Relaxed surfaces of Pd3S (Cmcm)

Miller indices refer to the conventional cell with roughly a = 7.4 Å, b = 5.3 Å, c = 6.1 Å. A slab's termination, or an adsorbate's site, needn't be the most stable one. Unless it was free, the lattice is the bulk crystal's, which may come from another functional.

A (112) slab (30 Pd and 10 S atoms), relaxed in PBEsol:
40
Lattice="4.5329 0 0 -1.7581 10.6255 0 0 0 26.1158" pbc="T T F"
S 0.946 3.357 7.404
Pd 3.162 3.015 7.97
Pd 0.107 5.339 8.015
Pd 3.12 0.27 8.099
Pd -0.911 9.523 8.1
Pd 1.346 8.007 8.208
S -0.99 7.287 8.334
Pd 0.898 1.638 8.904
Pd 2.269 5.776 9.634
S 2.433 10.572 10.048
Pd -0.009 7.214 10.471
Pd 3.148 1.955 10.554
Pd -0.067 4.426 10.645
Pd 0.117 10.107 10.579
S 2.146 3.944 11.032
Pd 2.312 8.647 11.363
Pd 0.86 2.281 12.193
S 0.963 7.039 12.536
Pd 3.2 6.535 12.943
Pd 3.145 3.726 13.058
Pd 0 9.038 13.058
Pd 3.091 0.916 13.173
S 0.795 0.412 13.58
Pd 0.898 5.17 13.922
Pd 2.221 9.429 14.753
S -0.388 3.507 15.084
Pd 1.826 3.025 15.471
Pd -0.117 7.97 15.537
Pd 1.767 0.237 15.645
Pd 3.143 5.496 15.562
S 2.1 7.504 16.067
Pd 4.022 1.676 16.482
Pd 0.861 5.813 17.212
S 2.748 0.164 17.781
Pd -1.346 10.069 17.908
Pd 3.171 7.181 18.017
Pd 0.911 8.554 18.015
Pd 1.651 2.112 18.101
Pd 3.129 4.436 18.145
S 0.812 4.094 18.712

A (001) slab (18 Pd and 6 S atoms), relaxed in PBEsol with the first 12 atoms held:
24
Lattice="4.5329 0 0 -1.3874 4.3153 0 0 0 31.3244" pbc="T T F"
Pd 0 0 11.788
Pd 2.238 0.643 13.338
Pd -0.073 2.327 13.338
S 2.159 2.961 13.338
Pd 0 0 14.887
S 0.987 1.354 16.437
Pd 3.218 1.988 16.437
Pd 0.907 3.672 16.437
Pd 0 0 17.986
Pd 2.238 0.643 19.536
Pd -0.073 2.327 19.536
S 2.159 2.961 19.536
S 2.279 3.126 6.964
Pd 2.358 0.841 7.358
Pd 0.079 2.502 7.358
Pd 0.055 0.076 8.687
Pd 3.241 2.027 10.182
Pd 0.938 3.706 10.182
S 1.009 1.384 10.289
Pd 3.142 4.311 21.078
Pd 3.153 1.913 22.572
Pd 0.856 3.587 22.572
S 0.951 1.304 22.717
Pd 3.061 4.199 24.031

A (101) slab (30 Pd and 10 S atoms), relaxed in PBEsol with the first 14 atoms held:
40
Lattice="5.34 0 0 0 9.5961 0 0 0 25.1859" pbc="T T F"
Pd 2.67 1.207 10.689
Pd 0 6.005 10.689
Pd 0.832 3.299 10.948
Pd 1.838 8.097 10.948
S 4.345 2.207 11.872
S 3.665 7.006 11.872
Pd 0.832 1.116 12.795
Pd 1.838 5.914 12.795
Pd 2.67 3.208 13.055
Pd 0 8.006 13.055
Pd 3.502 0.503 13.314
Pd 4.508 5.301 13.314
S 0.995 4.209 14.238
S 1.675 9.007 14.238
S 3.71 2.879 7.191
S 4.3 7.677 7.191
Pd 1.866 2.116 8.233
Pd 0.804 6.914 8.233
Pd 5.275 4.046 8.289
Pd 2.735 8.844 8.289
Pd 4.523 1.323 8.592
Pd 3.487 6.122 8.592
S 1.022 0.207 9.44
S 1.648 5.005 9.44
Pd 3.478 3.926 10.428
Pd 4.532 8.724 10.428
Pd 4.822 2.583 14.909
Pd 3.188 7.381 14.909
Pd 2.057 1.627 15.25
Pd 0.613 6.425 15.25
Pd 2.768 4.444 15.717
Pd 5.242 9.242 15.717
Pd 0.168 4.301 16.938
Pd 2.502 9.099 16.938
Pd 3.505 2.347 17.41
Pd 4.505 7.145 17.41
Pd 0.814 1.66 17.555
Pd 1.856 6.458 17.555
S 4.412 0.25 17.834
S 3.598 5.048 17.834

A (201) slab (48 Pd and 16 S atoms), relaxed in PBEsol:
64
Lattice="7.6786 0 0 3.7137 10.0136 0 0 0 26.8939" pbc="T T F"
S 5.698 5.916 7.443
Pd 6.178 8.188 7.618
S 3.886 0.071 7.817
Pd 3.642 6.675 7.895
Pd 1.941 1.337 7.991
Pd 8.989 8.297 8.36
Pd 3.947 9.229 8.594
Pd 7.284 3.278 8.78
Pd 2.376 4.122 8.792
Pd 7.332 6.004 8.993
Pd 4.518 1.945 9.054
S 7.616 1.206 9.44
Pd 4.996 4.695 9.396
S 9.558 6.287 9.359
Pd 6.767 9.521 9.921
Pd 1.795 2.048 10.531
Pd 3.618 7.305 10.529
Pd 9.794 9.781 10.544
S 3.677 3.414 10.867
Pd 8.446 4.555 10.999
Pd 8.62 7.33 11.302
S 5.45 8.323 11.34
Pd 6.775 2.296 11.364
Pd 6.062 6.167 11.612
Pd 4.199 1.356 11.804
Pd 3.479 5.195 12.361
Pd 1.763 0.239 12.554
S 6.748 4.236 12.593
S 8.6 9.293 12.567
Pd 2.17 2.932 13.106
Pd 4.149 7.855 13.217
Pd 6.75 0.312 13.32
Pd 8.477 5.431 13.573
Pd 7.113 7.902 13.677
Pd 5.379 2.812 13.788
S 0.801 1.507 14.301
Pd 5.786 5.505 14.34
S 2.662 6.464 14.326
Pd 4.07 0.549 14.533
Pd 3.35 4.388 15.09
Pd 5.2 9.59 15.281
Pd 8.452 3.447 15.53
S 5.812 7.434 15.554
Pd 10.321 8.427 15.592
Pd 6.781 1.189 15.895
S 3.872 2.329 16.026
Pd 5.754 3.696 16.362
Pd 9.147 5.977 16.35
Pd 7.644 8.452 16.365
Pd 4.495 6.236 16.973
Pd 2.553 1.049 17.498
S 7.612 4.538 17.454
S 9.383 9.47 17.535
Pd 3.031 3.798 17.84
Pd 3.93 9.754 17.9
Pd 5.173 1.622 18.102
Pd 7.944 2.465 18.114
Pd 7.315 6.528 18.3
Pd 9.952 7.46 18.534
Pd 5.607 4.407 18.903
Pd 7.62 9.082 18.998
S 3.663 5.673 19.077
Pd 5.084 7.569 19.276
S 5.564 9.841 19.451
